Relaxed structures from a DFT study of interstitial W in ScAl7N8 (Cm)

They can include metastable forms and reference structures, such as a clean host or a free molecule. Learned potentials proposed many of the starting structures, and made any amorphous part.

A periodic cell (Al28N32Sc4W, charge +5, net moment 1 μB), relaxed in HSE06:
65
Lattice="-5.0116 6.3218 5.4805 5.0116 6.3218 -5.4805 -5.0257 6.3218 -5.484" pbc="T T T"
Al -0.74 10.993 -8.167
N -0.676 9.366 -7.382
Al -2.541 9.303 -7.265
N -0.575 12.624 -7.303
Al -2.476 12.732 -7.258
Sc -0.035 9.399 -5.477
N 2.032 9.45 -5.518
N -3.112 9.475 -5.488
Al -0.023 12.549 -5.451
N -3.032 12.611 -5.499
N -2.722 15.661 -5.538
Al -5.043 9.474 -5.447
N -2.946 6.165 -5.334
Al 2.576 7.938 -4.559
Al -2.665 7.968 -4.576
N -5.653 10.979 -4.551
Al -2.51 11.048 -4.582
N -0.717 7.631 -4.513
N -5.595 7.975 -4.507
N -0.632 11.054 -4.532
Al -2.403 14.064 -4.526
N -5.762 14.217 -4.496
N -5.377 17.182 -4.513
Al -1.398 5.962 -3.871
N -2.838 4.716 -2.79
N -3.117 7.819 -2.758
Al -5.024 7.859 -2.755
N 1.893 7.866 -2.778
Al -5.017 11.018 -2.806
N -3.133 11.034 -2.792
Al -0.008 11.015 -2.767
Al -5.018 14.204 -2.799
N -3.098 14.241 -2.787
N 2.184 4.705 -2.683
Al 0.017 7.909 -2.731
Al 0.258 4.614 -2.578
N -0.705 6.225 -2.083
Al -7.485 9.436 -1.959
N -5.606 9.444 -1.985
Al -2.582 9.462 -1.961
Al -2.499 12.608 -1.967
N -0.646 12.573 -1.999
N -0.658 9.429 -1.883
N -5.548 12.601 -1.864
Al -2.379 3.068 -1.813
N -0.472 3.089 -1.827
Al -7.45 12.532 -1.827
Al -2.663 6.324 -1.706
Al -4.772 12.716 -0.197
Sc -0.208 12.643 -0.067
N -2.886 12.69 -0.084
Sc -0.077 6.315 -0.046
Sc -5.172 9.435 -0.028
N -2.874 9.445 -0.018
Al -0.872 9.383 -0.034
N -3.114 6.244 0.051
Al -2.502 4.672 0.941
W -8.407 10.713 0.943
Al -3.014 11.094 0.896
N -5.542 7.743 0.975
Al -2.617 7.775 1.027
N -5.013 11.226 1.019
Al -4.986 7.799 2.743
N -3.106 4.688 2.762
N -3.113 7.771 2.833

A periodic cell (Al28N32Sc4W, charge +4, net moment 2 μB), relaxed in HSE06:
65
Lattice="-5.0116 6.3218 5.4805 5.0116 6.3218 -5.4805 -5.0257 6.3218 -5.484" pbc="T T T"
Al -0.127 11.239 -8.109
N -0.597 9.503 -7.503
Al -2.576 9.579 -7.268
Al -2.466 12.717 -7.288
N -0.556 12.749 -7.251
Al -2.503 15.777 -7.305
Al 0.081 6.354 -5.461
N 2.028 6.355 -5.492
N -3.006 9.49 -5.451
Sc 0.037 9.465 -5.508
N 2.094 9.48 -5.475
Sc -4.979 12.681 -5.466
N -2.907 12.656 -5.476
N -2.998 6.298 -5.434
Al -4.949 9.493 -5.409
N -2.798 15.781 -5.334
Al -2.459 7.881 -4.563
Al -2.442 11.083 -4.558
Al -2.161 14.075 -4.585
N -0.578 7.817 -4.534
Al 2.571 7.94 -4.517
N -5.589 7.982 -4.506
N -5.584 11.011 -4.514
N -0.564 11.136 -4.54
N -5.685 14.356 -4.475
N -5.596 17.208 -4.443
W -4.106 15.622 -3.767
N -3.114 4.642 -2.767
N -3.108 7.872 -2.768
Al 0.012 7.88 -2.767
Al -4.999 7.954 -2.754
Al -5.007 11.063 -2.756
N -3.108 11.115 -2.772
Al 0.011 11.064 -2.774
N -2.919 14.322 -2.801
Al 0.08 4.797 -2.695
N 1.98 4.809 -2.697
N 1.919 7.908 -2.714
Al -5.893 14.103 -2.634
Al -2.559 9.494 -2.039
N -0.647 9.479 -1.953
Al -2.493 6.325 -1.855
N -0.624 6.328 -1.91
N -5.621 9.5 -1.933
N -0.581 12.642 -1.935
Al -2.481 12.66 -1.868
N -0.39 3.169 -1.804
N -5.636 12.551 -1.758
Al -2.267 3.166 -1.715
Al -7.559 12.456 -1.727
Al -0.875 9.491 -0.162
N -2.816 9.507 -0.06
Al -4.915 6.276 0.022
N -3.005 6.263 -0.02
Sc -4.968 9.53 -0.035
Sc -0.028 12.614 0.022
Al -2.664 7.84 0.894
Al -7.302 11.176 0.938
Al -2.433 4.7 0.96
N -5.316 7.814 1
Al -2.543 11.139 0.986
N -5.46 11.183 1.01
N -3.106 4.685 2.764
Al -4.89 7.875 2.81
N -2.882 7.853 2.809

A periodic cell (Al28N32Sc4W, charge +3, net moment 3 μB), relaxed in HSE06:
65
Lattice="-5.0116 6.3218 5.4805 5.0116 6.3218 -5.4805 -5.0257 6.3218 -5.484" pbc="T T T"
Al -0.119 11.236 -8.119
N -0.619 9.507 -7.502
Al -2.584 9.582 -7.265
Al -2.461 12.723 -7.281
N -0.554 12.749 -7.259
Al 0.081 6.363 -5.462
N 2.02 6.364 -5.493
Sc 0.049 9.461 -5.524
N 2.106 9.479 -5.487
Sc -4.961 12.708 -5.454
N -2.878 12.666 -5.466
Sc -5.047 18.921 -5.454
N -2.989 6.286 -5.425
Al -4.951 9.499 -5.412
N -3.009 9.49 -5.444
N -2.638 15.767 -5.355
Al -2.456 7.878 -4.562
Al -2.436 11.086 -4.556
Al -2.126 14.096 -4.553
N -0.576 7.829 -4.532
Al 2.574 7.94 -4.523
N -5.585 7.98 -4.514
N -5.576 11.023 -4.522
N -0.558 11.119 -4.538
N -5.769 14.328 -4.493
N -5.649 17.227 -4.445
W -4.164 15.623 -3.793
N -3.108 4.65 -2.76
Al -4.989 7.95 -2.763
N -3.102 7.866 -2.769
Al 0.011 7.89 -2.761
Al -4.997 11.074 -2.764
N -3.102 11.122 -2.774
Al 0.014 11.052 -2.768
N -2.829 14.303 -2.802
Al 0.081 4.81 -2.681
N 1.971 4.819 -2.683
N 1.922 7.914 -2.717
Al -5.912 14.106 -2.651
N -5.594 9.504 -1.967
Al -2.587 9.497 -2.029
Al -2.488 6.311 -1.856
N -0.616 6.342 -1.897
N -0.665 9.478 -1.94
N -0.566 12.623 -1.922
Al -2.478 12.68 -1.875
Al -2.269 3.147 -1.751
N -0.38 3.179 -1.8
Al -7.495 9.455 -1.813
N -5.641 12.556 -1.761
Al -7.564 12.454 -1.724
N -2.867 9.516 -0.065
Al -0.922 9.486 -0.146
N -3.015 6.244 -0.032
Al -4.914 6.259 0.015
Sc -5.054 9.532 -0.029
Al -2.427 4.7 0.949
Al -2.737 7.838 0.894
Al -7.297 11.147 0.948
N -5.247 7.789 1.006
Al -2.579 11.143 0.988
N -5.444 11.21 1.026
N -3.1 4.679 2.759
N -2.9 7.85 2.829
Al -4.901 7.869 2.827

A periodic cell (Al28N32Sc4W, charge +2, net moment 2 μB), relaxed in HSE06:
65
Lattice="-5.0116 6.3218 5.4805 5.0116 6.3218 -5.4805 -5.0257 6.3218 -5.484" pbc="T T T"
Al -0.126 11.254 -8.103
N -0.548 9.482 -7.516
Al -2.503 9.482 -7.332
Al -2.49 12.702 -7.28
N -0.58 12.757 -7.228
N -2.948 6.317 -5.474
N 1.983 6.362 -5.486
Al -4.985 9.482 -5.458
N -3.016 9.482 -5.49
Sc -0.003 9.482 -5.5
N 2.049 9.482 -5.488
N -2.948 12.646 -5.474
Sc -5.018 12.689 -5.466
Sc -5.018 18.918 -5.466
Al 0.07 6.348 -5.431
N -2.568 15.804 -5.376
Al -2.47 7.891 -4.571
Al -2.47 11.073 -4.57
N -0.59 7.825 -4.525
Al 2.553 7.937 -4.534
N -5.604 7.973 -4.528
N -5.604 10.991 -4.528
N -0.59 11.138 -4.525
Al -2.257 14.087 -4.55
N -5.727 14.288 -4.422
N -5.727 17.319 -4.422
W -4.186 15.804 -3.977
N -3.117 4.732 -2.776
Al -5.011 7.936 -2.771
N -3.125 7.872 -2.78
Al -0.001 7.896 -2.757
Al -5.012 11.028 -2.771
N -3.125 11.092 -2.78
Al -0.001 11.068 -2.757
N -3.117 14.232 -2.776
Al 0.055 4.774 -2.657
N 1.953 4.776 -2.66
N 1.912 7.92 -2.713
Al -5.137 14.032 -2.623
N -5.596 9.482 -1.966
Al -2.605 9.482 -2.004
N -0.691 9.482 -1.953
Al -2.512 6.329 -1.855
N -0.636 6.344 -1.911
Al -2.512 12.634 -1.855
N -0.636 12.62 -1.911
Al -2.418 3.16 -1.796
N -0.525 3.16 -1.82
Al -7.491 9.482 -1.821
Al -7.502 12.583 -1.799
N -5.592 12.529 -1.748
Al -0.894 9.482 -0.133
Al -4.942 6.294 0.05
N -3.028 6.28 -0.006
Sc -5.108 9.482 -0.001
N -2.863 9.482 -0.041
Al -2.458 4.705 0.946
Al -7.269 11.199 0.931
N -5.421 7.769 1.041
Al -2.611 7.831 0.997
Al -2.611 11.133 0.997
N -5.421 11.195 1.041
N -3.099 4.721 2.767
Al -4.956 7.867 2.823
N -3.058 7.866 2.821

A periodic cell (Al28N32Sc4W, charge +1, net moment 1 μB), relaxed in HSE06:
65
Lattice="-5.0116 6.3218 5.4805 5.0116 6.3218 -5.4805 -5.0257 6.3218 -5.484" pbc="T T T"
Al -0.108 11.234 -8.12
N -0.559 9.482 -7.499
Al -2.507 9.482 -7.329
Al -2.484 12.695 -7.287
N -0.577 12.747 -7.245
N -2.926 6.327 -5.481
N 1.962 6.361 -5.484
Al -4.985 9.482 -5.46
N -3.017 9.482 -5.484
Sc 0.011 9.482 -5.504
N 2.062 9.482 -5.479
N -2.926 12.637 -5.482
Sc -4.996 12.723 -5.458
Sc -4.996 18.885 -5.457
Al 0.049 6.347 -5.433
Al -2.463 7.891 -4.569
Al -2.463 11.073 -4.569
Al -2.302 14.121 -4.564
N -0.585 7.834 -4.519
Al 2.559 7.926 -4.541
N -5.595 7.961 -4.54
N -5.596 11.003 -4.54
N -0.585 11.13 -4.519
N -5.772 14.273 -4.425
N -5.772 17.335 -4.425
W -4.181 15.803 -3.936
Al -5.001 7.927 -2.782
N -3.116 7.873 -2.779
Al 0.003 7.902 -2.751
Al -5.001 11.037 -2.782
N -3.116 11.091 -2.779
Al 0.003 11.062 -2.751
N -3.091 4.75 -2.74
Al 0.037 4.78 -2.656
N 1.933 4.773 -2.654
N 1.919 7.917 -2.722
N -3.091 14.214 -2.74
Al -5.12 14.051 -2.64
N -5.57 9.482 -2
Al -2.608 9.482 -1.985
N -0.628 6.357 -1.897
N -0.69 9.482 -1.94
N -0.628 12.607 -1.897
Al -2.418 3.16 -1.795
N -0.527 3.16 -1.815
Al -2.506 6.33 -1.846
Al -7.468 9.482 -1.839
N -5.588 12.539 -1.764
Al -7.496 12.59 -1.806
Al -2.506 12.634 -1.847
Al -0.88 9.482 -0.107
Al -4.962 6.295 0.048
N -3.049 6.281 -0.003
N -7.492 9.482 0.045
Sc -5.168 9.482 -0.004
N -2.878 9.482 -0.039
Al -2.453 4.716 0.939
Al -7.313 11.165 0.916
N -5.442 7.761 1.047
Al -2.632 7.833 0.996
Al -2.632 11.131 0.997
N -5.442 11.203 1.048
N -3.093 4.725 2.758
Al -4.974 7.862 2.824
N -3.078 7.869 2.826

A periodic cell (Al28N32Sc4W), relaxed in HSE06:
65
Lattice="-5.0116 6.3218 5.4805 5.0116 6.3218 -5.4805 -5.0257 6.3218 -5.484" pbc="T T T"
Al -0.006 11.055 -8.174
N -0.639 9.501 -7.412
Al -2.621 15.586 -7.432
Al -2.511 9.523 -7.329
Al -2.43 12.608 -7.304
N -0.525 12.632 -7.291
Sc 0.007 9.444 -5.487
N -3.008 9.473 -5.468
N -2.938 12.632 -5.486
Al -4.981 15.821 -5.481
N -3.024 15.806 -5.47
Al -4.963 9.466 -5.428
N 2.077 9.463 -5.438
Sc -4.998 12.63 -5.444
Al 2.583 7.877 -4.562
Al -2.431 11.071 -4.553
Al -2.436 14.215 -4.554
N -0.562 7.765 -4.516
Al -2.431 7.871 -4.55
N -5.574 7.955 -4.501
N -5.559 10.95 -4.473
N -0.544 11.128 -4.51
N -5.55 14.341 -4.524
N -5.533 17.317 -4.487
Al 0 7.815 -2.759
N 1.889 7.754 -2.796
Al 0.072 11.088 -2.756
Al -4.959 14.296 -2.761
Al 0.034 4.742 -2.705
N 1.953 4.758 -2.74
Al -4.969 7.886 -2.731
N -3.042 7.901 -2.727
Al -4.922 11.012 -2.702
N -3.028 11.044 -2.747
N -3.042 14.257 -2.726
N -3.13 4.725 -2.567
N -5.71 9.346 -1.953
N -0.588 12.647 -1.956
Al -7.545 12.893 -1.982
N -0.622 6.299 -1.884
Al -2.37 9.485 -1.862
N -0.445 9.47 -1.869
Al -2.48 12.641 -1.868
N -5.61 12.805 -1.936
Al -2.418 3.145 -1.764
N -0.519 3.158 -1.775
Al -2.495 6.335 -1.781
W -6.564 11.071 -0.908
Al -4.971 6.321 0.037
Sc -4.863 9.46 -0.006
N -2.797 9.507 -0.045
Sc -9.995 12.644 -0.03
N -7.939 12.64 -0.03
Al -4.909 12.586 0.013
N -2.984 12.626 -0.012
N -3.003 6.339 0.054
Al -2.397 7.952 0.907
Al -2.4 11.055 0.936
Al -2.412 4.72 0.956
N -5.598 7.8 0.969
N -5.671 11.088 1.097
Al -7.579 11.049 1.191
Al -5.038 7.926 2.717
N -3.145 8.039 2.656
N -3.021 4.776 2.759

A periodic cell (Al28N32Sc4W, charge +2), relaxed in HSE06:
65
Lattice="-5.0116 6.3218 5.4805 5.0116 6.3218 -5.4805 -5.0257 6.3218 -5.484" pbc="T T T"
Al -0.127 11.238 -8.121
N -0.547 9.482 -7.508
Al -2.506 9.482 -7.33
Al -2.487 12.697 -7.284
N -0.577 12.745 -7.241
N -2.951 6.326 -5.482
N 1.979 6.363 -5.485
Al -4.979 9.482 -5.452
N -3.012 9.482 -5.487
Sc 0.002 9.482 -5.5
N 2.053 9.482 -5.473
N -2.951 12.637 -5.482
Sc -5.017 12.689 -5.468
Sc -5.018 18.918 -5.468
Al 0.061 6.347 -5.433
N -2.603 15.804 -5.375
Al -2.467 7.89 -4.57
Al -2.467 11.073 -4.57
Al -2.29 14.093 -4.565
N -0.588 7.827 -4.52
Al 2.554 7.935 -4.528
N -5.602 7.971 -4.525
N -5.602 10.992 -4.525
N -0.588 11.136 -4.52
N -5.725 14.306 -4.448
N -5.726 17.301 -4.449
W -4.166 15.804 -3.926
N -3.098 4.726 -2.761
Al -5.009 7.934 -2.769
N -3.12 7.874 -2.778
Al 0.004 7.894 -2.753
Al -5.008 11.03 -2.768
N -3.12 11.09 -2.778
Al 0.004 11.07 -2.753
N -3.098 14.238 -2.761
Al 0.049 4.773 -2.667
N 1.953 4.773 -2.668
N 1.917 7.92 -2.708
Al -5.137 14.048 -2.641
N -5.594 9.482 -1.962
Al -2.598 9.482 -2.001
Al -2.509 6.328 -1.854
N -0.633 6.342 -1.91
N -0.675 9.482 -1.939
Al -2.508 12.636 -1.855
N -0.632 12.622 -1.911
Al -2.4 3.16 -1.768
N -0.514 3.16 -1.813
Al -7.484 9.482 -1.817
N -5.588 12.541 -1.761
Al -7.498 12.589 -1.803
Al -0.912 9.482 -0.127
Al -4.951 6.294 0.047
N -3.033 6.279 -0.004
Sc -5.104 9.482 0.002
N -2.872 9.482 -0.041
Al -7.302 11.193 0.915
Al -2.458 4.706 0.953
N -5.445 7.771 1.033
Al -2.611 7.827 0.99
Al -2.612 11.138 0.99
N -5.445 11.193 1.034
N -3.095 4.723 2.772
Al -4.962 7.869 2.813
N -3.059 7.868 2.812

A periodic cell (Al28N32Sc4W, charge +3, net moment 1 μB), relaxed in HSE06:
65
Lattice="-5.0116 6.3218 5.4805 5.0116 6.3218 -5.4805 -5.0257 6.3218 -5.484" pbc="T T T"
Al -0.139 11.248 -8.097
N -0.537 9.482 -7.516
Al -2.502 9.482 -7.326
Al -2.492 12.701 -7.279
N -0.581 12.753 -7.228
N -2.966 6.323 -5.477
N 1.993 6.358 -5.481
Al -4.981 9.482 -5.451
N -3.013 9.482 -5.489
Sc -0.007 9.482 -5.493
N 2.045 9.482 -5.479
N -2.966 12.641 -5.477
Sc -5.033 12.672 -5.473
Sc -5.033 18.935 -5.473
Al 0.074 6.346 -5.431
N -2.678 15.804 -5.345
Al -2.473 7.893 -4.572
Al -2.473 11.071 -4.572
N -0.592 7.817 -4.522
Al 2.551 7.941 -4.526
N -5.607 7.977 -4.518
N -5.607 10.987 -4.518
N -0.592 11.146 -4.522
Al -2.262 14.054 -4.546
N -5.682 14.33 -4.438
N -5.682 17.277 -4.438
W -4.143 15.804 -3.991
N -3.129 4.712 -2.783
Al -5.017 7.938 -2.763
N -3.128 7.875 -2.779
Al -0.002 7.887 -2.755
Al -5.017 11.026 -2.763
N -3.128 11.089 -2.779
Al -0.002 11.077 -2.755
N -3.129 14.252 -2.783
Al 0.062 4.765 -2.669
N 1.969 4.773 -2.672
N 1.91 7.917 -2.706
Al -5.15 14.038 -2.617
Al -2.591 9.482 -2.02
Al -2.517 6.336 -1.853
N -0.642 6.326 -1.921
N -5.614 9.482 -1.939
N -0.675 9.482 -1.947
Al -2.517 12.628 -1.853
N -0.642 12.637 -1.921
Al -2.404 3.16 -1.771
N -0.516 3.16 -1.816
Al -7.501 9.482 -1.837
Al -7.504 12.585 -1.798
N -5.592 12.532 -1.748
Al -0.92 9.482 -0.145
Al -4.938 6.296 0.049
N -3.019 6.283 -0.001
Sc -5.032 9.482 -0.007
N -2.848 9.482 -0.041
Al -7.273 11.232 0.935
Al -2.461 4.701 0.954
N -5.437 7.786 1.026
Al -2.594 7.826 0.994
Al -2.594 11.137 0.994
N -5.437 11.177 1.026
N -3.102 4.725 2.774
Al -4.95 7.877 2.812
N -3.043 7.869 2.808

A periodic cell (Al28N32Sc4W, charge +6), relaxed in DD-RSH-CAM:
65
Lattice="-5.0116 6.3218 5.4805 5.0116 6.3218 -5.4805 -5.0257 6.3218 -5.484" pbc="T T T"
Al -0.757 10.985 -8.146
N -0.681 9.361 -7.387
Al -2.538 9.284 -7.264
N -0.573 12.619 -7.315
Al -2.47 12.739 -7.254
Sc -0.049 9.398 -5.479
N -3.107 9.462 -5.489
N 2.018 9.453 -5.536
N -3.019 12.622 -5.498
Al -0.031 12.551 -5.45
N -2.732 15.722 -5.504
Al -5.038 9.466 -5.444
Al -2.669 7.963 -4.57
Al -2.505 11.047 -4.59
N -0.72 7.609 -4.506
N -5.602 7.976 -4.506
Al 2.557 7.987 -4.531
N -5.658 10.964 -4.55
N -0.633 11.055 -4.535
Al -2.409 14.081 -4.524
N -5.766 14.216 -4.493
N -5.271 17.141 -4.497
Al -1.314 5.98 -3.796
N -2.766 4.727 -2.865
N -3.11 7.809 -2.762
Al -5.023 7.856 -2.756
N 1.895 7.883 -2.76
Al -5.022 11.002 -2.81
N -3.141 11.023 -2.804
Al -0.007 11.023 -2.776
Al -5.019 14.207 -2.801
N -3.104 14.235 -2.787
N 2.199 4.699 -2.68
Al 0.028 7.927 -2.705
Al 0.279 4.598 -2.543
N -0.674 6.232 -2.053
N -5.607 9.434 -1.978
Al -7.476 9.453 -1.952
Al -2.575 9.465 -1.966
Al -2.523 12.601 -2.016
N -0.659 12.577 -2.012
N -0.658 9.441 -1.878
Al -7.446 12.531 -1.877
N -5.54 12.595 -1.86
Al -2.369 3.052 -1.823
N -0.469 3.081 -1.821
Al -2.654 6.331 -1.7
Al -4.763 12.709 -0.198
Sc -0.524 12.624 -0.059
N -2.84 12.672 -0.067
N -3.12 6.243 0.044
Sc -0.062 6.307 -0.02
Sc -5.157 9.432 -0.027
Al -0.862 9.362 -0.037
N -2.857 9.453 -0.015
N -7.982 12.461 0.104
Al -2.503 4.671 0.927
W -8.391 10.826 0.892
Al -3.068 11.071 0.918
N -5.552 7.749 0.97
Al -2.613 7.77 1.022
N -4.995 11.226 1.036
N -3.105 4.686 2.75
Al -4.986 7.796 2.739
N -3.116 7.767 2.819

A periodic cell (Al28N32Sc4W, charge +5, net moment 1 μB), relaxed in DD-RSH-CAM:
65
Lattice="-5.0116 6.3218 5.4805 5.0116 6.3218 -5.4805 -5.0257 6.3218 -5.484" pbc="T T T"
Al -0.748 10.991 -8.172
N -0.686 9.368 -7.386
Al -2.546 9.302 -7.266
N -0.581 12.621 -7.305
Al -2.477 12.731 -7.258
Sc -0.037 9.4 -5.482
N 2.032 9.447 -5.519
N -3.111 9.47 -5.486
Al -0.023 12.547 -5.451
N -3.03 12.61 -5.499
N -2.715 15.663 -5.533
Al -5.042 9.472 -5.443
N -2.944 6.166 -5.331
Al 2.574 7.939 -4.557
Al -2.662 7.967 -4.571
N -5.653 10.976 -4.551
Al -2.508 11.048 -4.582
N -0.715 7.63 -4.51
N -5.6 7.973 -4.506
N -0.632 11.054 -4.531
Al -2.399 14.061 -4.527
N -5.765 14.221 -4.499
N -5.368 17.184 -4.514
Al -1.389 5.969 -3.869
N -2.823 4.716 -2.791
N -3.12 7.821 -2.756
Al -5.028 7.86 -2.756
N 1.893 7.868 -2.774
Al -5.017 11.015 -2.808
N -3.134 11.034 -2.792
Al -0.011 11.018 -2.767
Al -5.022 14.209 -2.803
N -3.099 14.242 -2.789
N 2.178 4.705 -2.684
Al 0.018 7.912 -2.729
Al 0.254 4.613 -2.581
N -0.703 6.228 -2.086
Al -7.483 9.438 -1.958
N -5.607 9.444 -1.986
Al -2.58 9.463 -1.961
Al -2.5 12.608 -1.967
N -0.649 12.574 -1.996
N -0.662 9.429 -1.881
N -5.546 12.602 -1.867
Al -2.372 3.065 -1.811
N -0.466 3.086 -1.826
Al -7.447 12.531 -1.831
Al -2.662 6.326 -1.709
Al -4.775 12.713 -0.198
Sc -0.209 12.641 -0.063
N -2.892 12.691 -0.083
N -3.113 6.244 0.048
Sc -0.076 6.314 -0.045
Sc -5.17 9.433 -0.028
Al -0.877 9.389 -0.03
N -2.873 9.451 -0.016
Al -2.499 4.67 0.939
W -8.395 10.713 0.949
Al -3.024 11.097 0.897
N -5.542 7.739 0.976
Al -2.614 7.774 1.026
N -5.017 11.227 1.019
Al -4.986 7.793 2.742
N -3.106 4.687 2.761
N -3.114 7.769 2.83

A periodic cell (Al28N32Sc4W, charge +4, net moment 2 μB), relaxed in DD-RSH-CAM:
65
Lattice="-5.0116 6.3218 5.4805 5.0116 6.3218 -5.4805 -5.0257 6.3218 -5.484" pbc="T T T"
Al -0.13 11.235 -8.113
N -0.599 9.502 -7.503
Al -2.579 9.58 -7.269
Al -2.463 12.717 -7.287
N -0.555 12.744 -7.255
Al -2.501 15.777 -7.307
Al 0.077 6.355 -5.46
N 2.026 6.355 -5.491
N -3.005 9.491 -5.452
Sc 0.038 9.465 -5.509
N 2.097 9.48 -5.475
Sc -4.978 12.679 -5.466
N -2.904 12.657 -5.476
N -2.993 6.297 -5.435
Al -4.95 9.492 -5.407
N -2.792 15.782 -5.329
Al -2.457 7.881 -4.563
Al -2.439 11.085 -4.559
Al -2.158 14.074 -4.585
N -0.578 7.818 -4.533
Al 2.573 7.941 -4.516
N -5.589 7.982 -4.505
N -5.585 11.009 -4.512
N -0.563 11.136 -4.539
N -5.685 14.356 -4.476
N -5.599 17.207 -4.445
W -4.101 15.621 -3.766
N -3.115 4.64 -2.769
N -3.109 7.874 -2.768
Al 0.01 7.88 -2.767
Al -4.999 7.954 -2.754
Al -5.009 11.062 -2.756
N -3.11 11.115 -2.772
Al 0.01 11.064 -2.773
N -2.914 14.326 -2.803
Al 0.079 4.8 -2.697
N 1.978 4.81 -2.697
N 1.918 7.908 -2.713
Al -5.901 14.107 -2.637
Al -2.558 9.495 -2.04
Al -2.493 6.328 -1.855
N -0.626 6.329 -1.912
N -5.621 9.499 -1.933
N -0.651 9.48 -1.947
N -0.582 12.643 -1.936
Al -2.481 12.659 -1.868
N -0.389 3.169 -1.805
N -5.639 12.556 -1.762
Al -2.263 3.167 -1.714
Al -7.556 12.456 -1.727
Al -0.884 9.49 -0.157
N -2.816 9.506 -0.058
Al -4.915 6.276 0.023
N -3.006 6.263 -0.02
Sc -4.968 9.529 -0.033
Sc -0.024 12.614 0.022
Al -2.661 7.838 0.894
Al -7.299 11.177 0.938
Al -2.432 4.698 0.961
N -5.317 7.811 0.999
Al -2.543 11.14 0.988
N -5.46 11.185 1.009
N -3.107 4.685 2.766
Al -4.894 7.873 2.807
N -2.883 7.853 2.807

A periodic cell (Al28N32Sc4W, charge +3, net moment 3 μB), relaxed in DD-RSH-CAM:
65
Lattice="-5.0116 6.3218 5.4805 5.0116 6.3218 -5.4805 -5.0257 6.3218 -5.484" pbc="T T T"
Al -0.123 11.233 -8.122
N -0.623 9.506 -7.502
Al -2.587 9.583 -7.266
Al -2.459 12.724 -7.28
N -0.553 12.744 -7.261
Al 0.077 6.364 -5.461
N 2.018 6.364 -5.493
Sc 0.049 9.461 -5.524
N 2.109 9.478 -5.488
Sc -4.963 12.703 -5.456
N -2.878 12.668 -5.466
Sc -5.044 18.922 -5.455
N -2.985 6.285 -5.426
Al -4.952 9.498 -5.41
N -3.009 9.492 -5.444
N -2.631 15.767 -5.353
Al -2.455 7.878 -4.562
Al -2.433 11.088 -4.556
Al -2.125 14.097 -4.552
N -0.576 7.829 -4.531
Al 2.576 7.941 -4.523
N -5.585 7.98 -4.512
N -5.578 11.02 -4.52
N -0.558 11.12 -4.537
N -5.767 14.327 -4.495
N -5.651 17.227 -4.448
W -4.161 15.624 -3.789
N -3.108 4.65 -2.761
N -3.103 7.868 -2.77
Al 0.01 7.89 -2.76
Al -4.989 7.951 -2.763
Al -4.999 11.073 -2.764
N -3.103 11.121 -2.774
Al 0.013 11.052 -2.767
N -2.82 14.305 -2.803
Al 0.08 4.812 -2.685
N 1.969 4.82 -2.683
N 1.922 7.914 -2.716
Al -5.922 14.11 -2.654
N -5.593 9.503 -1.967
Al -2.585 9.498 -2.03
Al -2.488 6.313 -1.857
N -0.618 6.342 -1.9
N -0.668 9.479 -1.934
N -0.565 12.623 -1.922
Al -2.477 12.681 -1.876
Al -2.264 3.146 -1.75
N -0.378 3.179 -1.8
Al -7.492 9.455 -1.813
N -5.644 12.561 -1.766
Al -7.562 12.453 -1.724
N -2.865 9.515 -0.062
Al -0.932 9.485 -0.141
N -3.017 6.243 -0.032
Al -4.914 6.259 0.017
Sc -5.055 9.531 -0.027
Al -2.426 4.698 0.949
Al -2.733 7.835 0.893
Al -7.295 11.147 0.947
N -5.25 7.787 1.004
Al -2.578 11.145 0.99
N -5.444 11.212 1.025
N -3.1 4.679 2.761
Al -4.904 7.868 2.823
N -2.9 7.85 2.826

A periodic cell (Al28N32Sc4W, charge +2, net moment 2 μB), relaxed in DD-RSH-CAM:
65
Lattice="-5.0116 6.3218 5.4805 5.0116 6.3218 -5.4805 -5.0257 6.3218 -5.484" pbc="T T T"
Al -0.126 11.253 -8.109
N -0.554 9.482 -7.523
Al -2.508 9.482 -7.33
Al -2.489 12.701 -7.278
N -0.581 12.753 -7.232
N -2.948 6.316 -5.473
N 1.98 6.363 -5.484
Al -4.988 9.482 -5.455
N -3.017 9.482 -5.487
Sc -0.003 9.482 -5.507
N 2.05 9.482 -5.489
N -2.948 12.648 -5.473
Sc -5.019 12.686 -5.468
Sc -5.019 18.922 -5.468
Al 0.068 6.35 -5.43
N -2.558 15.804 -5.383
Al -2.468 7.89 -4.57
Al -2.468 11.074 -4.57
N -0.59 7.827 -4.522
Al 2.554 7.939 -4.535
N -5.605 7.975 -4.525
N -5.605 10.989 -4.525
N -0.59 11.137 -4.522
Al -2.262 14.09 -4.549
N -5.728 14.285 -4.426
N -5.728 17.323 -4.426
W -4.176 15.804 -3.974
N -3.113 4.736 -2.772
Al -5.01 7.938 -2.77
N -3.125 7.878 -2.779
Al -0.003 7.894 -2.754
Al -5.01 11.026 -2.77
N -3.125 11.086 -2.779
Al -0.003 11.07 -2.754
N -3.113 14.228 -2.772
Al 0.054 4.775 -2.665
N 1.951 4.776 -2.662
N 1.912 7.918 -2.714
Al -5.138 14.032 -2.629
N -5.595 9.482 -1.965
Al -2.597 9.482 -1.999
Al -2.513 6.335 -1.853
N -0.638 6.34 -1.913
N -0.688 9.482 -1.945
Al -2.513 12.629 -1.853
N -0.638 12.624 -1.913
Al -2.417 3.16 -1.796
N -0.524 3.16 -1.82
Al -7.491 9.482 -1.826
N -5.592 12.532 -1.751
Al -7.501 12.584 -1.797
Al -0.899 9.482 -0.125
N -3.032 6.278 -0.003
Sc -5.103 9.482 0.001
N -2.856 9.482 -0.033
Al -4.944 6.292 0.051
Al -2.457 4.703 0.946
Al -7.273 11.195 0.931
N -5.428 7.766 1.036
Al -2.607 7.826 0.998
Al -2.607 11.138 0.998
N -5.428 11.198 1.036
N -3.099 4.724 2.766
Al -4.958 7.867 2.815
N -3.06 7.866 2.819
